Relaxed structures from a DFT study of these cases:
- methoxo(methyl)bis(methylcyclopentadienyl)hafnium adsorbed on a full inhibitor layer of trimethoxy(propyl)silane (bound by Si(nPr)(OMe)3 + H* → SiC5H13O2* + CH4O; 2.8 per nm²) on amorphous SiO2 with 4.1 OH per nm²
- the reaction O-[C5H13O2Si]* + Hf(MeCp)2Me(OMe) → O-Hf(MeCp)2(OMe)* + [C5H13O2Si]Me (Hf(MeCp)2Me(OMe) = methoxo(methyl)bis(methylcyclopentadienyl)hafnium) at a full inhibitor layer of trimethoxy(propyl)silane (bound by Si(nPr)(OMe)3 + H* → SiC5H13O2* + CH4O; 2.8 per nm²) on amorphous SiO2 with 4.1 OH per nm²
- the reaction O-H* + Hf(MeCp)2Me(OMe) → O-Hf(MeCp)2Me* + MeOH (Hf(MeCp)2Me(OMe) = methoxo(methyl)bis(methylcyclopentadienyl)hafnium) at a full inhibitor layer of trimethoxy(propyl)silane (bound by Si(nPr)(OMe)3 + H* → SiC5H13O2* + CH4O; 2.8 per nm²) on amorphous SiO2 with 4.1 OH per nm²
- the reaction O-H* + Hf(MeCp)2Me(OMe) → O-Hf(MeCp)2(OMe)* + CH4 (Hf(MeCp)2Me(OMe) = methoxo(methyl)bis(methylcyclopentadienyl)hafnium) at a full inhibitor layer of trimethoxy(propyl)silane (bound by Si(nPr)(OMe)3 + H* → SiC5H13O2* + CH4O; 2.8 per nm²) on amorphous SiO2 with 4.1 OH per nm²
- methoxo(methyl)bis(methylcyclopentadienyl)hafnium adsorbed on a full inhibitor layer of trimethoxy(propyl)silane (bound by Si(nPr)(OMe)3 + H* → SiC5H13O2* + CH4O; 2.8 per nm²), less one molecule per cell, on amorphous SiO2 with 4.1 OH per nm²
- the reaction O-H* + Hf(MeCp)2Me(OMe) → O-Hf(MeCp)2Me* + MeOH (Hf(MeCp)2Me(OMe) = methoxo(methyl)bis(methylcyclopentadienyl)hafnium) at a full inhibitor layer of trimethoxy(propyl)silane (bound by Si(nPr)(OMe)3 + H* → SiC5H13O2* + CH4O; 2.8 per nm²), less one molecule per cell, on amorphous SiO2 with 4.1 OH per nm²
- the reaction O-H* + Hf(MeCp)2Me(OMe) → O-Hf(MeCp)2(OMe)* + CH4 (Hf(MeCp)2Me(OMe) = methoxo(methyl)bis(methylcyclopentadienyl)hafnium) at a full inhibitor layer of trimethoxy(propyl)silane (bound by Si(nPr)(OMe)3 + H* → SiC5H13O2* + CH4O; 2.8 per nm²), less one molecule per cell, on amorphous SiO2 with 4.1 OH per nm²
- the reaction O-[C5H13O2Si]* + Hf(MeCp)2Me(OMe) → O-Hf(MeCp)2(OMe)* + [C5H13O2Si]Me (Hf(MeCp)2Me(OMe) = methoxo(methyl)bis(methylcyclopentadienyl)hafnium) at a full inhibitor layer of trimethoxy(propyl)silane (bound by Si(nPr)(OMe)3 + H* → SiC5H13O2* + CH4O; 2.8 per nm²), less one molecule per cell, on amorphous SiO2 with 4.1 OH per nm²

They can include metastable forms and reference structures, such as a clean host or a free molecule. Learned potentials proposed many of the starting structures, and made any amorphous part.

A slab (C34H80HfO69Si33), relaxed in r2SCAN+rVV10 with the first 34 atoms held:
217
Lattice="12.0481 0 0 -0.1842 12.0409 0 0 0 32.5" pbc="T T F"
H 6.495 8.504 6
H 1.397 2.37 6.221
H 5.891 4.253 6.189
H 11.44 11.547 6.236
O 0.269 11.591 6.618
O 0.771 2.226 6.933
O 8.161 3.645 7.092
H 10.633 4.226 7.212
Si 6.606 3.958 7.436
Si 6.571 8.685 7.449
Si 0.771 0.764 7.654
O 7.192 10.182 7.744
H 2.94 4.14 7.884
Si 9.444 3.98 8.027
O 5.941 2.668 8.148
O 7.549 7.546 8.092
O 5.076 8.57 8.086
O 2.237 0.405 8.21
O 6.488 5.182 8.481
O 9.145 0.083 8.704
O 11.695 0.874 8.784
O 9.067 5.368 8.81
O 3.884 10.753 8.875
O 9.703 2.679 8.951
Si 7.654 6.183 8.968
Si 7.948 10.878 9.001
Si 3.326 0.06 9.347
Si 10.2 1.178 9.301
Si 4.285 9.267 9.312
O 8.806 9.659 9.647
O 2.968 8.441 9.835
O 6.863 11.426 10.101
O 5.329 9.28 10.562
O 2.308 11.819 10.685
Si 3.019 4.303 9.33
O 3.03 5.897 9.476
O 4.474 1.161 9.664
Si 5.363 2.512 9.659
O 4.382 3.739 9.995
O 1.799 3.607 10.142
O 7.312 6.468 10.518
Si 2.85 7.026 10.587
O 6.562 2.626 10.758
O 10.347 1.087 10.903
Si 9.206 9.483 11.215
O 1.406 6.776 11.292
O 10.672 10.058 11.492
O 11.752 3.262 11.57
O 4.128 7.047 11.603
Si 1.323 3.324 11.666
O 9.032 7.967 11.717
Si 7.11 11.47 11.718
O 9.066 3.16 11.822
Si 10.489 2.329 11.931
Si 4.983 8.407 11.922
O 7.95 0.856 12.043
Si 7.602 2.424 11.978
Si 7.684 7.094 11.958
Si 1.994 0.304 12.123
O 8.172 10.342 12.101
O 1.992 1.936 12.204
O 0.305 11.856 12.356
O 6.419 7.971 12.518
O 1.751 4.574 12.639
Si 1.195 6.11 12.768
Si 11.395 10.649 12.813
O 5.901 11.282 12.782
O 4.008 9.281 12.87
O 8.003 5.963 13.035
O 2.738 11.636 13.243
O 0.217 9.386 13.33
O 10.736 1.83 13.432
O 7.048 2.81 13.445
O 11.761 6.049 13.421
H 9.289 3.903 13.564
O 1.947 7.211 13.716
Si 3.343 10.302 13.937
O 10.342 11.299 13.878
Si 1.122 8.498 14.337
H 5.398 4.863 14.43
Si 5.91 11.349 14.428
Si 10.241 0.74 14.525
H 4.408 3.386 14.522
O 9.255 4.213 14.479
Si 8.572 5.685 14.536
O 8.695 1.112 14.838
Si 7.314 1.969 14.835
H 3.657 4.97 14.787
O 6.15 0.841 14.885
H 1.063 2.383 14.925
C 4.564 4.384 14.946
O 9.746 6.759 14.908
H 4.407 7.708 14.947
O 2.27 9.505 14.85
Si 11.329 6.463 14.964
O 4.485 10.79 14.951
O 7.04 10.433 15.126
H 2.565 1.472 15.249
O 0.096 7.828 15.388
H 9.739 9.297 15.389
O 7.413 5.735 15.637
C 1.853 2.197 15.659
H 2.377 3.134 15.847
H 7.015 6.618 15.823
O 11.054 0.906 15.889
O 11.767 5.307 15.998
C 4.771 7.715 15.976
O 6.166 8.021 15.993
O 7.102 2.911 16.105
O 4.807 4.326 16.346
H 4.637 6.721 16.4
Si 6.893 9.432 16.431
H 9.877 3.18 16.464
C 9.62 9.461 16.458
H 4.196 8.443 16.552
H 9.713 10.528 16.667
O 0.473 11.15 16.655
O 1.315 1.739 16.892
O 8.362 8.963 16.907
Si 0.136 0.621 17.029
H 10.401 8.918 16.988
Si 5.915 3.414 17.127
H 2.287 6.53 17.083
H 4.718 1.266 17.168
H 1.219 9.368 17.315
H 2.393 10.7 17.311
H 8.961 4.353 17.423
C 9.669 3.522 17.473
C 1.35 10.431 17.51
H 4.93 10.442 17.54
Si 11.711 5.223 17.644
C 5.958 10.202 17.832
H 9.077 0.055 17.881
C 5.13 1.939 17.929
H 1.734 4.113 17.865
H 9.216 2.716 18.048
O 10.918 6.606 18.025
O 10.883 3.91 18.124
H 7.608 6.016 18.067
C 2.346 6.183 18.123
H 6.427 11.163 18.069
H 5.853 6.22 18.2
C 1.362 5.028 18.339
H 3.368 5.814 18.254
H 5.925 1.371 18.431
H 3.188 2.741 18.391
O 6.528 4.265 18.364
C 6.71 5.653 18.572
H 1.131 10.616 18.567
C 11.622 0.723 18.788
C 4.04 2.327 18.934
H 1.093 7.755 18.941
H 2.813 8.162 18.907
H 5.431 8.37 18.857
H 10.792 10.689 18.909
H 11.195 1.716 18.961
C 9.033 11.933 18.954
C 2.098 7.35 19.07
H 9.59 7.714 19.103
C 5.966 9.301 19.076
H 3.188 0.35 19.155
C 10.294 6.895 19.267
H 6.997 9.006 19.3
H 8.404 11.091 19.252
C 10.492 11.668 19.301
H 0.508 0.717 19.366
H 1.289 4.789 19.407
H 8.856 0.783 19.472
H 4.406 3.129 19.586
H 6.811 5.817 19.647
H 9.747 6.032 19.657
C 3.566 1.159 19.786
H 8.586 3.98 19.854
H 11.034 7.205 20.013
H 2.196 7.028 20.11
H 4.305 10.238 20.108
C 5.346 9.965 20.297
H 4.386 0.751 20.385
H 6.464 2.467 20.373
H 10.579 11.599 20.39
H 2.765 1.456 20.468
C 8.52 3.255 20.648
H 5.886 10.881 20.553
H 4.595 5.239 20.699
H 11.465 3.301 20.778
C 7.38 2.47 20.941
H 7.72 7.532 20.981
H 5.369 9.305 21.167
H 5.27 6.685 21.46
C 9.52 2.984 21.604
H 10.824 4.691 21.649
C 4.646 5.805 21.631
C 10.881 3.599 21.653
H 3.637 6.16 21.858
O 8.08 5.795 22.018
C 8 7.182 21.983
C 7.685 1.677 22.078
H 4.687 2.904 22.078
H 8.972 7.626 22.231
C 8.992 2.009 22.493
H 11.421 3.29 22.548
H 7.025 0.969 22.555
H 7.262 7.576 22.695
C 5.086 3.556 22.841
Hf 7.542 4.095 22.801
C 5.16 4.965 22.755
H 9.512 1.601 23.348
C 5.741 5.427 23.964
C 5.61 3.152 24.095
H 9.981 4.246 24.234
H 5.949 6.46 24.207
H 5.688 2.138 24.456
C 8.939 4.215 24.566
C 6.008 4.313 24.79
H 8.749 5.139 25.123
H 8.852 3.389 25.278
H 6.455 4.343 25.77

A slab (C34H80HfO69Si33), relaxed in r2SCAN+rVV10 with the first 34 atoms held:
217
Lattice="12.0481 0 0 -0.1842 12.0409 0 0 0 32.5" pbc="T T F"
H 6.495 8.504 6
H 1.397 2.37 6.221
H 5.891 4.253 6.189
H 11.44 11.547 6.236
O 0.269 11.591 6.618
O 0.771 2.226 6.933
O 8.161 3.645 7.092
H 10.633 4.226 7.212
Si 6.606 3.958 7.436
Si 6.571 8.685 7.449
Si 0.771 0.764 7.654
O 7.192 10.182 7.744
H 2.94 4.14 7.884
Si 9.444 3.98 8.027
O 5.941 2.668 8.148
O 7.549 7.546 8.092
O 5.076 8.57 8.086
O 2.237 0.405 8.21
O 6.488 5.182 8.481
O 9.145 0.083 8.704
O 11.695 0.874 8.784
O 9.067 5.368 8.81
O 3.884 10.753 8.875
O 9.703 2.679 8.951
Si 7.654 6.183 8.968
Si 7.948 10.878 9.001
Si 3.326 0.06 9.347
Si 10.2 1.178 9.301
Si 4.285 9.267 9.312
O 8.806 9.659 9.647
O 2.968 8.441 9.835
O 6.863 11.426 10.101
O 5.329 9.28 10.562
O 2.308 11.819 10.685
Si 3.022 4.301 9.331
O 3.035 5.895 9.473
O 4.474 1.16 9.665
Si 5.366 2.511 9.662
O 4.384 3.738 9.996
O 1.803 3.607 10.148
O 7.312 6.466 10.518
Si 2.853 7.025 10.584
O 6.562 2.623 10.766
O 10.345 1.084 10.903
Si 9.2 9.481 11.216
O 1.408 6.776 11.285
O 10.667 10.054 11.489
O 11.753 3.254 11.573
O 4.128 7.045 11.602
Si 1.323 3.322 11.671
O 9.03 7.965 11.721
Si 7.107 11.472 11.717
O 9.071 3.155 11.83
Si 10.491 2.321 11.938
Si 4.984 8.404 11.922
Si 7.605 2.422 11.987
Si 7.683 7.089 11.959
Si 1.989 0.303 12.12
O 7.951 0.854 12.051
O 8.163 10.338 12.102
O 1.993 1.935 12.211
O 0.297 11.86 12.346
O 6.419 7.966 12.518
O 1.742 4.574 12.644
Si 1.186 6.113 12.759
Si 11.395 10.647 12.804
O 5.885 11.295 12.768
O 4.011 9.274 12.875
O 8.003 5.954 13.034
O 2.726 11.622 13.234
O 0.229 9.391 13.317
O 10.741 1.821 13.439
O 11.743 6.061 13.392
O 7.063 2.811 13.457
H 9.294 3.886 13.581
O 1.936 7.208 13.714
Si 3.337 10.295 13.935
O 10.343 11.286 13.874
Si 1.115 8.498 14.336
Si 5.896 11.363 14.414
Si 10.254 0.725 14.531
O 9.257 4.204 14.492
H 5.305 4.839 14.485
Si 8.566 5.672 14.536
H 4.445 3.284 14.571
Si 7.331 1.963 14.845
O 6.152 0.851 14.882
O 8.709 1.101 14.851
H 3.565 4.793 14.873
Si 11.32 6.46 14.941
O 9.735 6.751 14.916
H 4.345 7.617 14.866
O 2.265 9.502 14.856
O 4.474 10.804 14.944
C 4.522 4.285 15.008
H 1.314 2.417 15.135
O 7.025 10.443 15.102
H 2.444 1.041 15.287
O 0.074 7.83 15.372
H 9.745 9.325 15.391
O 7.404 5.733 15.636
H 6.982 6.62 15.742
C 2.007 1.899 15.809
O 6.123 8.006 15.847
O 11.082 0.866 15.89
C 4.739 7.659 15.883
O 11.754 5.298 15.961
H 2.811 2.583 16.08
O 7.133 2.89 16.128
H 4.646 6.674 16.337
O 4.795 4.23 16.403
Si 6.843 9.394 16.362
H 9.901 3.122 16.522
H 4.161 8.384 16.459
C 9.563 9.458 16.455
H 9.602 10.522 16.693
O 0.331 10.973 16.717
O 8.308 8.899 16.826
O 1.356 1.502 17.005
H 10.342 8.941 17.014
Si 0.091 0.478 17.076
H 2.185 6.823 17.138
Si 5.948 3.36 17.167
H 4.829 1.176 17.268
H 9.046 4.386 17.426
H 2.205 10.366 17.379
C 9.73 3.538 17.511
H 1.95 4.235 17.472
H 0.906 9.152 17.46
H 4.866 10.358 17.48
Si 11.83 5.207 17.612
C 1.145 10.207 17.6
H 6.459 6.269 17.776
C 5.889 10.105 17.78
H 8.973 0.06 17.885
H 9.147 6.787 17.892
C 5.222 1.881 18.011
H 3.449 5.971 17.99
O 10.976 3.916 18.106
C 1.536 5.006 18.131
C 2.401 6.272 18.063
H 6.354 11.056 18.063
H 9.262 2.79 18.15
O 11.199 6.597 18.199
O 6.593 4.273 18.347
H 6.034 1.355 18.533
H 3.312 2.77 18.478
H 0.963 10.464 18.648
C 6.384 5.635 18.659
C 9.877 6.754 18.705
H 5.334 8.236 18.714
C 11.535 0.615 18.818
H 11.162 1.629 18.987
C 4.122 2.264 19.009
C 5.87 9.153 18.986
H 10.617 10.616 18.952
C 8.907 11.927 18.96
H 3.143 0.339 19.051
H 1.569 4.579 19.14
H 5.403 5.781 19.126
H 9.833 7.703 19.243
H 2.839 8.091 19.169
H 6.894 8.844 19.223
H 8.248 11.102 19.243
C 2.222 7.194 19.262
C 10.351 11.609 19.33
H 0.416 0.563 19.401
H 7.154 5.941 19.369
H 9.624 5.946 19.4
H 1.181 7.504 19.37
H 8.751 0.784 19.479
H 4.521 2.99 19.728
C 3.553 1.067 19.756
H 4.2 10.09 20.003
H 10.158 3.518 20.194
H 2.517 6.685 20.185
C 5.222 9.768 20.218
H 4.327 0.567 20.343
H 7.48 3.398 20.27
H 2.751 1.365 20.436
H 10.417 11.545 20.421
H 5.78 10.647 20.552
H 11.627 5.045 20.843
C 9.569 2.995 20.933
C 8.154 2.956 20.991
H 7.989 7.418 20.957
H 5.183 9.056 21.046
H 11.405 6.758 21.233
H 6.243 5.396 21.478
H 11.989 1.364 21.616
C 11.454 5.751 21.667
C 10.091 2.268 22.026
C 8.085 7.645 22.02
C 7.795 2.179 22.123
H 9.137 7.847 22.227
H 7.521 8.561 22.214
C 11.536 2.051 22.337
H 0.056 2.983 22.298
H 0.275 5.715 22.335
H 6.791 1.938 22.436
O 10.291 5.456 22.368
C 6.683 5.496 22.459
C 8.985 1.769 22.763
C 7.577 6.521 22.862
Hf 8.846 4.305 22.952
H 11.663 1.623 23.331
H 5.751 3.817 23.596
C 6.415 4.666 23.58
H 9.054 1.183 23.667
C 7.898 6.283 24.215
H 10.762 3.248 24.747
C 7.177 5.146 24.661
H 8.601 6.855 24.802
C 9.785 3.714 24.915
H 9.2 3.021 25.528
H 9.954 4.611 25.52
H 7.219 4.719 25.651

A slab (C34H80HfO69Si33), relaxed in r2SCAN+rVV10 with the first 34 atoms held:
217
Lattice="12.0481 0 0 -0.1842 12.0409 0 0 0 32.5" pbc="T T F"
H 6.495 8.504 6
H 1.397 2.37 6.221
H 5.891 4.253 6.189
H 11.44 11.547 6.236
O 0.269 11.591 6.618
O 0.771 2.226 6.933
O 8.161 3.645 7.092
H 10.633 4.226 7.212
Si 6.606 3.958 7.436
Si 6.571 8.685 7.449
Si 0.771 0.764 7.654
O 7.192 10.182 7.744
H 2.94 4.14 7.884
Si 9.444 3.98 8.027
O 5.941 2.668 8.148
O 7.549 7.546 8.092
O 5.076 8.57 8.086
O 2.237 0.405 8.21
O 6.488 5.182 8.481
O 9.145 0.083 8.704
O 11.695 0.874 8.784
O 9.067 5.368 8.81
O 3.884 10.753 8.875
O 9.703 2.679 8.951
Si 7.654 6.183 8.968
Si 7.948 10.878 9.001
Si 3.326 0.06 9.347
Si 10.2 1.178 9.301
Si 4.285 9.267 9.312
O 8.806 9.659 9.647
O 2.968 8.441 9.835
O 6.863 11.426 10.101
O 5.329 9.28 10.562
O 2.308 11.819 10.685
Si 3.021 4.299 9.333
O 3.027 5.894 9.472
O 4.475 1.161 9.664
Si 5.368 2.511 9.663
O 4.387 3.74 9.996
O 1.806 3.601 10.153
O 7.305 6.465 10.516
Si 2.854 7.025 10.583
O 6.565 2.624 10.768
O 10.344 1.078 10.902
Si 9.187 9.482 11.223
O 1.414 6.779 11.293
O 10.655 10.047 11.508
O 11.759 3.24 11.584
O 4.132 7.043 11.596
Si 1.329 3.315 11.678
O 9.022 7.962 11.721
Si 7.098 11.483 11.713
O 9.08 3.157 11.825
Si 10.492 2.31 11.94
Si 4.988 8.4 11.922
Si 7.613 2.43 11.988
Si 7.682 7.078 11.958
Si 1.983 0.294 12.123
O 7.954 0.859 12.057
O 8.139 10.336 12.1
O 2 1.927 12.217
O 0.285 11.865 12.345
O 6.418 7.952 12.525
O 1.745 4.572 12.647
O 5.849 11.34 12.738
Si 1.196 6.113 12.765
Si 11.393 10.644 12.818
O 4.029 9.265 12.893
O 8.004 5.926 13.017
O 2.713 11.598 13.234
O 0.271 9.407 13.307
O 10.724 1.806 13.442
O 11.748 6.068 13.387
O 7.075 2.83 13.458
H 9.349 3.862 13.619
O 1.941 7.204 13.728
Si 3.347 10.289 13.946
O 10.338 11.27 13.891
Si 1.13 8.506 14.339
Si 5.883 11.404 14.383
Si 10.242 0.71 14.542
O 9.27 4.202 14.519
H 5.336 4.926 14.519
Si 8.578 5.669 14.519
H 4.411 3.407 14.607
Si 7.331 1.984 14.849
O 6.135 0.886 14.875
O 8.702 1.11 14.869
Si 11.316 6.489 14.926
O 9.732 6.771 14.875
O 2.296 9.482 14.88
O 4.482 10.828 14.945
H 1.388 2.088 15.046
H 3.605 4.951 14.951
O 7.064 10.499 14.985
C 4.542 4.399 15.054
H 4.86 8.015 15.054
H 2.608 0.837 15.415
O 0.063 7.858 15.364
O 7.428 5.755 15.631
C 2.076 1.708 15.81
O 11.09 0.872 15.885
H 7.189 6.675 15.893
H 2.81 2.485 16.033
O 11.756 5.34 15.958
O 7.136 2.912 16.135
C 5.172 7.891 16.093
O 6.576 8.155 16.22
O 4.846 4.314 16.441
H 4.999 6.856 16.388
Si 7.231 9.666 16.382
H 9.753 3.078 16.645
O 8.822 9.499 16.568
H 4.583 8.556 16.729
O 0.267 10.91 16.711
O 1.388 1.392 17.01
H 2.325 6.738 16.981
Si 0.073 0.428 17.069
H 4.919 1.183 17.224
Si 5.969 3.396 17.188
H 9.174 7.561 17.233
H 10.564 8.651 17.189
H 2.09 4.188 17.318
H 0.952 9.089 17.345
C 9.502 8.584 17.414
H 2.142 10.403 17.464
Si 11.941 5.078 17.565
C 1.085 10.143 17.587
H 5.337 10.704 17.551
C 9.832 3.471 17.656
H 9.246 4.394 17.714
C 6.387 10.505 17.803
H 3.574 5.927 17.896
C 2.52 6.217 17.929
C 5.201 1.912 17.993
O 11.202 3.695 17.994
C 1.678 4.935 18.006
H 7.725 5.946 18.006
H 6.844 11.49 17.951
H 3.179 2.612 18.222
H 9.313 0.411 18.26
H 5.995 6.231 18.283
O 11.182 6.35 18.274
H 9.414 2.752 18.362
O 6.603 4.248 18.419
H 9.345 8.827 18.471
H 5.976 1.422 18.598
C 6.858 5.629 18.588
H 0.804 10.291 18.636
H 9.889 10.925 18.62
C 11.405 0.58 18.764
C 3.982 2.244 18.86
H 6.119 8.671 18.932
C 9.844 11.97 18.938
H 3.233 0.22 19.005
H 11.369 1.642 19.023
H 1.771 4.488 19.003
H 2.95 8.046 19.02
C 2.298 7.17 19.097
H 1.267 7.526 19.135
C 6.465 9.698 19.108
H 7.512 9.612 19.417
H 0.066 0.13 19.47
H 4.219 3.066 19.545
H 7.056 5.807 19.648
C 3.46 1.062 19.664
C 10.89 6.336 19.666
H 9.915 5.876 19.853
H 2.523 6.677 20.046
H 10.867 7.367 20.024
H 4.595 10.356 19.982
H 2.541 1.323 20.196
H 8.466 3.859 20.184
H 11.646 5.788 20.239
C 5.656 10.32 20.238
H 4.828 4.893 20.255
C 9.521 0.015 20.372
H 4.196 0.725 20.399
H 5.983 11.345 20.432
H 8.349 11.603 20.484
H 6.124 2.65 20.56
H 8.317 7.689 20.637
H 9.444 1.054 20.703
C 8.135 3.414 21.11
H 5.511 7.339 21.088
H 10.02 11.542 21.055
H 5.761 9.756 21.168
C 6.89 2.773 21.309
C 4.79 5.245 21.275
C 5.14 6.542 21.717
C 8.27 7.6 21.731
H 10.962 3.446 21.917
O 8.058 6.28 22.112
H 9.222 7.964 22.136
H 7.475 8.27 22.085
C 8.861 3.384 22.327
H 10.252 5.012 22.325
H 4.016 3.482 22.402
C 4.36 4.506 22.406
C 10.226 3.944 22.554
C 6.831 2.351 22.657
Hf 6.813 4.881 22.655
H 6.006 1.84 23.132
C 4.959 6.613 23.115
C 8.043 2.732 23.279
C 4.481 5.344 23.536
H 10.534 3.813 23.592
H 4.66 8.675 23.611
C 5.202 7.803 23.987
H 6.26 8.071 24.037
H 8.305 2.562 24.313
H 4.255 5.076 24.557
C 7.185 5.061 24.87
H 4.865 7.612 25.005
H 8.26 4.982 25.066
H 6.857 6.03 25.26
H 6.693 4.289 25.472

A slab (C20H60O68Si33), relaxed in r2SCAN+rVV10 with the first 34 atoms held:
181
Lattice="12.0481 0 0 -0.1842 12.0409 0 0 0 30" pbc="T T F"
H 6.495 8.504 6
H 1.397 2.37 6.221
H 5.891 4.253 6.189
H 11.44 11.547 6.235
O 0.269 11.591 6.618
O 0.771 2.226 6.933
O 8.161 3.645 7.092
H 10.633 4.226 7.212
Si 6.606 3.958 7.436
Si 6.571 8.685 7.449
Si 0.771 0.764 7.654
O 7.192 10.182 7.744
H 2.94 4.14 7.884
Si 9.444 3.98 8.027
O 5.941 2.668 8.148
O 7.549 7.546 8.092
O 5.076 8.57 8.086
O 2.237 0.405 8.21
O 6.488 5.182 8.481
O 9.145 0.083 8.704
O 11.695 0.874 8.784
O 9.067 5.368 8.81
O 3.884 10.753 8.875
O 9.703 2.679 8.951
Si 7.654 6.183 8.968
Si 7.948 10.878 9.001
Si 3.326 0.06 9.346
Si 10.2 1.178 9.301
Si 4.285 9.267 9.312
O 8.806 9.659 9.647
O 2.968 8.441 9.835
O 6.863 11.426 10.101
O 5.329 9.28 10.562
O 2.308 11.819 10.685
Si 3.021 4.305 9.329
O 3.038 5.899 9.471
O 4.474 1.161 9.663
Si 5.364 2.512 9.66
O 4.381 3.739 9.995
O 1.798 3.615 10.141
O 7.315 6.463 10.52
Si 2.851 7.026 10.583
O 6.559 2.629 10.761
O 10.342 1.087 10.903
Si 9.196 9.481 11.219
O 1.403 6.776 11.278
O 10.661 10.063 11.494
O 11.749 3.262 11.558
O 4.124 7.046 11.603
Si 1.319 3.329 11.663
O 9.025 7.966 11.727
Si 7.106 11.476 11.718
O 9.063 3.167 11.817
Si 10.482 2.335 11.923
Si 4.982 8.406 11.922
O 7.943 0.862 12.048
Si 7.601 2.433 11.982
Si 7.682 7.081 11.966
Si 1.987 0.31 12.118
O 8.163 10.343 12.103
O 1.992 1.942 12.2
O 0.292 11.876 12.339
O 6.415 7.96 12.52
O 1.735 4.579 12.639
Si 1.179 6.117 12.754
Si 11.39 10.665 12.805
O 5.891 11.287 12.775
O 4.007 9.284 12.867
O 8 5.943 13.04
O 2.718 11.632 13.24
O 0.229 9.411 13.313
O 10.725 1.849 13.43
O 7.053 2.823 13.449
O 11.735 6.071 13.384
H 9.363 3.866 13.662
O 1.929 7.215 13.706
Si 3.334 10.303 13.932
O 10.344 11.314 13.877
Si 1.113 8.508 14.324
Si 5.896 11.362 14.421
Si 10.236 0.755 14.522
H 4.428 3.329 14.545
H 5.382 4.829 14.467
Si 8.557 5.671 14.549
O 9.239 4.197 14.559
O 8.689 1.114 14.839
Si 7.31 1.976 14.838
H 3.636 4.892 14.809
H 4.431 7.696 14.844
O 6.138 0.855 14.871
H 1.163 2.256 14.923
Si 11.311 6.475 14.933
O 9.727 6.758 14.899
O 2.266 9.503 14.851
O 4.472 10.803 14.944
C 4.556 4.328 14.975
O 7.022 10.45 15.129
H 2.634 1.319 15.307
O 0.065 7.847 15.359
H 9.662 9.303 15.372
C 1.927 2.066 15.683
O 7.401 5.735 15.653
H 7.008 6.623 15.823
O 11.052 0.934 15.883
H 2.468 2.993 15.87
O 11.777 5.313 15.946
C 4.773 7.69 15.88
O 6.161 8.02 15.936
O 7.098 2.898 16.121
H 4.646 6.686 16.281
O 4.788 4.27 16.376
Si 6.852 9.433 16.419
C 9.57 9.478 16.442
H 4.172 8.394 16.458
H 9.673 10.546 16.637
O 0.374 11.09 16.656
O 1.345 1.643 16.907
O 8.32 8.995 16.931
Si 0.113 0.585 17.028
H 9.572 2.892 17.013
H 2.256 6.64 17.004
H 10.361 8.937 16.956
H 4.77 1.205 17.206
Si 5.913 3.376 17.157
H 0.967 9.253 17.324
H 9.09 4.559 17.357
H 2.239 10.493 17.353
C 1.175 10.303 17.527
H 4.838 10.378 17.48
Si 11.768 5.237 17.591
H 1.823 4.157 17.686
H 9.011 0.203 17.763
C 9.592 3.678 17.766
C 5.86 10.154 17.805
C 5.152 1.896 17.967
C 2.386 6.228 18.014
H 5.781 6.153 18.039
O 11.002 6.635 17.983
O 10.943 3.952 18.137
H 3.42 5.875 18.06
H 6.294 11.121 18.08
C 1.443 5.038 18.215
H 7.539 6.054 18.221
H 3.23 2.768 18.391
O 6.532 4.249 18.377
H 5.946 1.355 18.499
C 6.588 5.647 18.573
H 0.948 10.502 18.58
H 9.044 3.355 18.651
C 9.106 0.06 18.843
C 11.574 0.712 18.776
H 5.342 8.283 18.753
H 11.23 1.736 18.948
C 4.033 2.277 18.943
H 2.835 8.181 18.865
H 10.584 10.735 18.866
H 3.076 0.339 18.981
C 2.179 7.326 19.048
H 1.149 7.688 19.038
H 9.58 7.665 19.021
C 5.836 9.221 19.025
H 8.221 11.32 19.144
C 10.332 6.895 19.206
C 10.344 11.733 19.248
H 8.797 0.995 19.317
H 1.419 4.748 19.272
H 6.861 8.949 19.299
H 0.44 0.619 19.376
H 6.483 5.847 19.641
H 9.835 5.998 19.588
C 3.459 1.081 19.687
H 4.411 3.01 19.663
H 11.035 7.256 19.964
H 4.102 10.11 19.976
H 2.393 6.954 20.053
C 5.129 9.833 20.226
H 4.222 0.595 20.299
H 2.638 1.376 20.344
H 10.384 11.653 20.339
H 5.64 10.741 20.555
H 5.096 9.139 21.068
